Relaxed structures from a DFT study of Cl substituting for Ni at the Σ5 (310)[001] symmetric tilt grain boundary in CsCl-type NiAl

They can include metastable forms and reference structures, such as a clean host or a free molecule. Learned potentials proposed many of the starting structures, and made any amorphous part.

A slab (Al84ClNi83, net moment 0.2 μB), relaxed in r2SCAN with the first 24 atoms held:
168
Lattice="8.5913 0 0 0 9.056 0 0 0 38.56" pbc="T T F"
Al 1.433 8.987 15.665
Al 4.297 8.987 15.665
Al 7.16 8.987 15.665
Al 1.433 2.622 16.239
Al 4.297 2.622 16.239
Al 7.16 2.622 16.239
Ni 0.001 7.125 16.329
Ni 2.865 7.125 16.329
Ni 5.728 7.125 16.329
Ni 0.001 0.925 17.533
Ni 2.865 0.925 17.533
Ni 5.728 0.925 17.533
Al 1.433 5.325 17.505
Al 4.297 5.325 17.505
Al 7.16 5.325 17.505
Ni 0.001 7.131 18.692
Ni 2.865 7.131 18.692
Ni 5.728 7.131 18.692
Al 1.433 2.632 18.786
Al 4.297 2.632 18.786
Al 7.16 2.632 18.786
Al 1.433 8.985 19.389
Al 4.297 8.985 19.389
Al 7.16 8.985 19.389
Al 1.434 8.825 6.5
Al 4.298 8.825 6.5
Al 7.162 8.825 6.5
Ni 0.002 4.575 6.643
Ni 2.865 4.575 6.643
Ni 5.729 4.575 6.643
Al 1.434 2.725 7.248
Al 4.297 2.725 7.248
Al 7.161 2.725 7.248
Ni 0.002 7.136 7.399
Ni 2.866 7.136 7.399
Ni 5.73 7.136 7.399
Ni 0.002 0.877 8.125
Ni 2.866 0.877 8.125
Ni 5.73 0.878 8.125
Al 1.434 5.374 8.339
Al 4.298 5.374 8.338
Al 7.161 5.374 8.339
Ni 0.002 3.506 9.208
Ni 2.866 3.506 9.208
Ni 5.73 3.506 9.208
Al 1.434 8.079 9.167
Al 4.298 8.079 9.167
Al 7.162 8.079 9.167
Al 1.434 1.692 10.019
Al 4.298 1.692 10.019
Al 7.162 1.692 10.019
Ni 2.866 6.284 10.15
Ni 5.729 6.283 10.15
Ni 0.002 6.283 10.15
Al 1.434 4.437 10.986
Al 4.298 4.437 10.986
Al 7.161 4.437 10.986
Ni 0.002 8.957 10.995
Ni 2.866 8.958 10.995
Ni 5.729 8.957 10.995
Ni 0.002 2.599 11.844
Ni 2.866 2.599 11.845
Ni 5.73 2.599 11.844
Al 1.434 7.18 11.937
Al 4.297 7.18 11.937
Al 7.161 7.179 11.937
Al 1.433 0.805 12.777
Al 4.297 0.805 12.777
Al 7.161 0.805 12.777
Ni 0.002 5.354 12.796
Ni 2.865 5.354 12.795
Ni 5.729 5.354 12.795
Al 1.434 3.539 13.664
Al 4.297 3.539 13.663
Al 7.161 3.539 13.663
Ni 0.002 8.096 13.777
Ni 2.866 8.096 13.777
Ni 5.729 8.096 13.777
Ni 0.002 1.692 14.533
Ni 2.865 1.692 14.533
Ni 5.729 1.693 14.532
Al 1.433 6.258 14.605
Al 4.297 6.258 14.604
Al 7.161 6.258 14.605
Ni 0.001 4.486 15.504
Ni 2.865 4.486 15.505
Ni 5.729 4.486 15.504
Ni 0.001 4.507 19.5
Ni 2.866 4.507 19.497
Ni 5.729 4.507 19.496
Al 1.433 6.27 20.427
Al 4.297 6.27 20.427
Al 7.161 6.27 20.427
Ni -0.001 1.698 20.486
Ni 2.865 1.701 20.491
Ni 5.73 1.698 20.488
Al 1.433 3.562 21.343
Al 4.299 3.563 21.343
Al 7.161 3.563 21.345
Ni 0 8.09 21.277
Ni 2.866 8.09 21.28
Ni 5.73 8.088 21.275
Ni 0.002 5.369 22.234
Ni 2.866 5.368 22.231
Ni 5.729 5.37 22.233
Al 1.431 0.813 22.25
Al 4.301 0.813 22.251
Al 7.16 0.813 22.254
Ni 0.001 2.645 23.148
Ni 2.866 2.641 23.142
Ni 5.733 2.647 23.15
Al 1.435 7.176 23.131
Al 4.298 7.175 23.131
Al 7.161 7.175 23.133
Al 1.435 4.461 24.045
Al 4.297 4.462 24.046
Ni 2.868 8.97 24.045
Al 7.163 4.465 24.05
Ni 0.001 8.972 24.056
Ni 5.73 8.969 24.056
Al 1.435 1.739 24.938
Al 4.302 1.74 24.938
Al 7.16 1.743 24.944
Ni 0.013 6.261 24.961
Ni 2.864 6.256 24.968
Ni 5.724 6.265 24.968
Ni 2.865 3.542 25.835
Ni 5.725 3.56 25.849
Ni 0.012 3.555 25.851
Al 1.439 8.072 25.86
Al 4.292 8.068 25.857
Al 7.165 8.068 25.861
Ni 0.006 0.862 26.732
Ni 2.873 0.869 26.733
Ni 5.724 0.854 26.744
Al 1.451 5.336 26.812
Al 4.277 5.342 26.808
Al 7.171 5.355 26.782
Al 1.453 2.674 27.678
Al 4.295 2.677 27.668
Al 7.154 2.675 27.656
Ni 0.024 7.137 27.662
Ni 5.718 7.144 27.659
Ni 2.86 7.154 27.681
Al 1.443 9.004 28.506
Al 4.286 8.984 28.505
Al 7.167 8.971 28.501
Ni 5.736 4.487 28.622
Ni 0.003 4.465 28.665
Ni 2.864 4.448 28.778
Ni 5.723 1.699 29.424
Ni 8.575 1.725 29.366
Ni 2.906 1.742 29.492
Al 7.161 6.299 29.545
Al 1.447 6.28 29.593
Al 4.288 6.291 29.593
Ni 0.031 8.109 30.204
Ni 5.706 8.125 30.203
Ni 2.854 8.18 30.257
Al 4.374 3.482 30.403
Al 7.147 3.548 30.395
Al 1.406 3.449 30.459
Al 7.169 0.638 31.233
Al 1.39 0.774 31.231
Al 4.306 0.699 31.301
Ni 8.446 2.432 31.97
Ni 5.869 2.459 32.06
Cl 4.37 1.503 33.44

A slab (Al84ClNi83, net moment 1.6 μB), relaxed in r2SCAN with the first 24 atoms held:
168
Lattice="8.5913 0 0 0 9.056 0 0 0 38.56" pbc="T T F"
Al 1.433 8.987 15.665
Al 4.297 8.987 15.665
Al 7.16 8.987 15.665
Al 1.433 2.622 16.239
Al 4.297 2.622 16.239
Al 7.16 2.622 16.239
Ni 0.001 7.125 16.329
Ni 2.865 7.125 16.329
Ni 5.728 7.125 16.329
Ni 0.001 0.925 17.533
Ni 2.865 0.925 17.533
Ni 5.728 0.925 17.533
Al 1.433 5.325 17.505
Al 4.297 5.325 17.505
Al 7.16 5.325 17.505
Ni 0.001 7.131 18.692
Ni 2.865 7.131 18.692
Ni 5.728 7.131 18.692
Al 1.433 2.632 18.786
Al 4.297 2.632 18.786
Al 7.16 2.632 18.786
Al 1.433 8.985 19.389
Al 4.297 8.985 19.389
Al 7.16 8.985 19.389
Cl 1.571 3.522 5.131
Al 1.462 8.814 6.515
Al 4.306 8.806 6.524
Al 7.133 8.838 6.522
Ni 2.972 4.519 6.621
Ni 5.627 4.527 6.694
Al 1.453 2.668 7.246
Al 4.328 2.655 7.33
Al 7.079 2.695 7.331
Ni 2.863 7.13 7.426
Ni 5.744 7.121 7.43
Ni 0.004 7.213 7.474
Ni 0.001 0.925 8.073
Ni 2.876 0.867 8.146
Ni 5.713 0.825 8.215
Al 7.218 5.35 8.233
Al 1.421 5.375 8.268
Al 4.279 5.389 8.376
Ni 0.03 3.498 9.113
Ni 2.828 3.504 9.154
Ni 5.742 3.531 9.232
Al 1.44 8.09 9.19
Al 4.293 8.061 9.195
Al 7.164 8.081 9.196
Al 1.428 1.685 10.03
Al 4.295 1.704 10.044
Al 7.17 1.698 10.036
Ni 0.003 6.272 10.116
Ni 5.749 6.257 10.141
Ni 2.845 6.285 10.17
Al 1.428 4.435 10.964
Al 4.284 4.434 10.983
Al 7.184 4.432 10.966
Ni 0.002 8.964 11.019
Ni 2.864 8.963 11.011
Ni 5.731 8.954 11.012
Ni 0.009 2.603 11.839
Ni 2.855 2.605 11.834
Ni 5.734 2.611 11.854
Al 1.424 7.177 11.938
Al 4.3 7.172 11.934
Al 7.168 7.171 11.932
Al 1.434 0.807 12.789
Al 4.296 0.811 12.783
Al 7.162 0.81 12.785
Ni 0.003 5.346 12.786
Ni 5.734 5.346 12.787
Ni 2.86 5.351 12.793
Al 1.434 3.538 13.663
Al 4.294 3.54 13.662
Al 7.165 3.539 13.664
Ni 0.001 8.094 13.782
Ni 2.866 8.094 13.779
Ni 5.73 8.094 13.769
Ni 0.002 1.691 14.543
Ni 2.865 1.69 14.544
Ni 5.727 1.696 14.536
Al 1.432 6.256 14.604
Al 4.298 6.256 14.601
Al 7.161 6.256 14.602
Ni 0.001 4.485 15.506
Ni 2.866 4.486 15.502
Ni 5.729 4.486 15.505
Ni 0.002 4.506 19.498
Ni 2.866 4.506 19.5
Ni 5.728 4.507 19.498
Al 1.433 6.27 20.427
Al 4.297 6.27 20.428
Al 7.161 6.27 20.427
Ni 0.001 1.699 20.488
Ni 2.865 1.698 20.487
Ni 5.729 1.699 20.489
Al 1.434 3.562 21.346
Al 4.298 3.563 21.346
Al 7.161 3.563 21.345
Ni 0.002 8.091 21.274
Ni 2.865 8.091 21.275
Ni 5.729 8.09 21.275
Ni 0.002 5.371 22.235
Ni 2.866 5.371 22.235
Ni 5.73 5.371 22.235
Al 1.434 0.814 22.254
Al 4.297 0.814 22.254
Al 7.161 0.814 22.254
Ni 0.002 2.644 23.149
Ni 2.866 2.644 23.15
Ni 5.73 2.645 23.149
Al 1.434 7.18 23.13
Al 4.298 7.181 23.13
Al 7.162 7.181 23.13
Al 1.434 4.463 24.048
Al 4.298 4.463 24.049
Al 7.162 4.463 24.048
Ni 0.003 8.975 24.059
Ni 2.866 8.975 24.059
Ni 5.73 8.975 24.059
Al 1.435 1.743 24.945
Al 4.299 1.743 24.945
Al 7.162 1.742 24.945
Ni 0.003 6.265 24.961
Ni 2.867 6.265 24.961
Ni 5.73 6.265 24.961
Ni 0.003 3.556 25.851
Ni 2.867 3.556 25.851
Ni 5.731 3.556 25.85
Al 1.435 8.072 25.861
Al 4.299 8.072 25.861
Al 7.163 8.072 25.861
Ni 0.003 0.859 26.746
Ni 2.867 0.859 26.746
Ni 5.731 0.859 26.747
Al 1.435 5.347 26.796
Al 4.299 5.347 26.795
Al 7.163 5.347 26.796
Al 1.436 2.677 27.666
Al 4.3 2.677 27.666
Al 7.163 2.677 27.666
Ni 0.004 7.143 27.661
Ni 2.868 7.143 27.661
Ni 5.731 7.143 27.66
Al 1.436 8.982 28.52
Al 4.3 8.982 28.52
Al 7.163 8.982 28.52
Ni 0.004 4.466 28.675
Ni 2.868 4.466 28.675
Ni 5.731 4.467 28.675
Ni 0.004 1.724 29.398
Ni 2.868 1.724 29.398
Ni 5.731 1.724 29.398
Al 1.436 6.288 29.569
Al 4.3 6.288 29.569
Al 7.163 6.288 29.569
Ni 0.004 8.128 30.229
Ni 2.868 8.128 30.229
Ni 5.731 8.128 30.229
Al 1.436 3.506 30.441
Al 4.3 3.506 30.441
Al 7.163 3.506 30.441
Al 1.436 0.706 31.291
Al 4.3 0.706 31.291
Al 7.164 0.706 31.291
Ni 0.004 2.457 32.028
Ni 2.868 2.457 32.028
Ni 5.732 2.457 32.028

A slab (Al84ClNi83), relaxed in r2SCAN with the first 24 atoms held:
168
Lattice="8.5913 0 0 0 9.056 0 0 0 38.56" pbc="T T F"
Al 1.433 8.987 15.665
Al 4.297 8.987 15.665
Al 7.16 8.987 15.665
Al 1.433 2.622 16.239
Al 4.297 2.622 16.239
Al 7.16 2.622 16.239
Ni 0.001 7.125 16.329
Ni 2.865 7.125 16.329
Ni 5.728 7.125 16.329
Ni 0.001 0.925 17.533
Ni 2.865 0.925 17.533
Ni 5.728 0.925 17.533
Al 1.433 5.325 17.505
Al 4.297 5.325 17.505
Al 7.16 5.325 17.505
Ni 0.001 7.131 18.692
Ni 2.865 7.131 18.692
Ni 5.728 7.131 18.692
Al 1.433 2.632 18.786
Al 4.297 2.632 18.786
Al 7.16 2.632 18.786
Al 1.433 8.985 19.389
Al 4.297 8.985 19.389
Al 7.16 8.985 19.389
Cl 2.866 0.093 4.565
Al 1.468 8.81 6.454
Al 4.264 8.809 6.453
Al 7.162 8.793 6.484
Ni 0.017 4.566 6.642
Ni 5.713 4.565 6.642
Ni 2.865 4.57 6.66
Al 7.161 2.719 7.232
Al 1.452 2.712 7.265
Al 4.28 2.712 7.266
Ni 0.032 7.143 7.396
Ni 5.701 7.143 7.397
Ni 2.866 7.144 7.519
Ni 0.02 0.869 8.065
Ni 5.711 0.868 8.065
Ni 2.866 0.82 8.174
Al 1.428 5.365 8.349
Al 4.303 5.365 8.349
Al 7.161 5.382 8.318
Ni 2.866 3.501 9.221
Ni 5.737 3.505 9.198
Ni 8.586 3.505 9.198
Al 1.413 8.082 9.187
Al 4.319 8.082 9.187
Al 7.162 8.086 9.152
Al 1.421 1.697 10.017
Al 4.311 1.697 10.017
Al 7.162 1.685 9.989
Ni 5.74 6.289 10.146
Ni 8.582 6.29 10.146
Ni 2.866 6.279 10.16
Al 1.425 4.435 10.986
Al 4.306 4.435 10.986
Al 7.161 4.436 10.98
Ni 2.866 8.975 10.963
Ni 5.746 8.963 10.999
Ni 8.577 8.962 10.999
Ni 2.866 2.605 11.845
Ni 5.736 2.594 11.839
Ni 8.587 2.594 11.839
Al 1.431 7.189 11.937
Al 4.3 7.189 11.937
Al 7.161 7.181 11.94
Al 1.435 0.806 12.771
Al 4.295 0.807 12.771
Al 7.161 0.806 12.784
Ni -0.001 5.357 12.792
Ni 2.865 5.361 12.777
Ni 5.731 5.356 12.792
Al 1.433 3.541 13.66
Al 4.298 3.541 13.66
Al 7.161 3.54 13.661
Ni 0.003 8.097 13.781
Ni 2.866 8.1 13.779
Ni 5.728 8.097 13.782
Ni 0.004 1.694 14.533
Ni 2.865 1.693 14.533
Ni 5.726 1.694 14.533
Al 1.435 6.259 14.601
Al 4.295 6.258 14.601
Al 7.161 6.258 14.605
Ni 0.002 4.486 15.504
Ni 2.865 4.486 15.502
Ni 5.728 4.485 15.505
Ni 0.001 4.507 19.498
Ni 2.866 4.508 19.496
Ni 5.73 4.507 19.498
Al 1.433 6.272 20.427
Al 4.297 6.272 20.427
Al 7.161 6.271 20.426
Ni -0.001 1.698 20.488
Ni 2.865 1.7 20.491
Ni 5.73 1.698 20.488
Al 1.433 3.563 21.343
Al 4.298 3.563 21.343
Al 7.161 3.564 21.344
Ni 0 8.09 21.276
Ni 2.866 8.092 21.283
Ni 5.731 8.089 21.276
Ni 0.002 5.372 22.235
Ni 2.866 5.37 22.231
Ni 5.73 5.372 22.235
Al 1.43 0.813 22.253
Al 4.301 0.813 22.253
Al 7.161 0.813 22.256
Ni 0 2.647 23.148
Ni 2.866 2.642 23.142
Ni 5.733 2.647 23.147
Al 1.435 7.178 23.132
Al 4.298 7.178 23.132
Al 7.162 7.178 23.133
Al 1.436 4.463 24.043
Al 4.296 4.463 24.043
Al 7.162 4.465 24.049
Ni 0 8.971 24.063
Ni 2.867 8.973 24.054
Ni 5.733 8.971 24.063
Al 1.43 1.741 24.938
Al 4.304 1.741 24.937
Al 7.163 1.745 24.946
Ni 0.01 6.263 24.963
Ni 2.867 6.256 24.965
Ni 5.723 6.262 24.963
Ni 2.867 3.542 25.832
Ni 0.013 3.563 25.846
Ni 5.721 3.563 25.846
Al 1.44 8.069 25.862
Al 4.295 8.068 25.862
Al 7.163 8.066 25.867
Ni 0.005 0.856 26.741
Ni 2.867 0.863 26.72
Ni 5.729 0.856 26.741
Al 1.458 5.339 26.81
Al 4.277 5.339 26.81
Al 7.163 5.354 26.788
Al 7.164 2.684 27.646
Al 1.443 2.678 27.668
Al 4.292 2.678 27.668
Ni 0.024 7.134 27.662
Ni 5.711 7.134 27.662
Ni 2.868 7.151 27.68
Al 1.445 8.996 28.514
Al 4.291 8.996 28.514
Al 7.163 8.966 28.514
Ni 0.015 4.48 28.646
Ni 5.721 4.479 28.646
Ni 2.868 4.44 28.799
Ni 2.867 1.745 29.435
Ni 5.755 1.722 29.381
Ni 8.572 1.722 29.381
Al 7.163 6.303 29.549
Al 1.453 6.291 29.598
Al 4.283 6.291 29.598
Ni 0.031 8.12 30.216
Ni 5.705 8.121 30.217
Ni 2.868 8.197 30.275
Al 7.164 3.567 30.381
Al 1.395 3.455 30.466
Al 4.34 3.455 30.466
Al 7.164 0.616 31.291
Al 1.41 0.789 31.261
Al 4.327 0.789 31.261
Ni 5.891 2.445 31.983
Ni 8.436 2.445 31.983
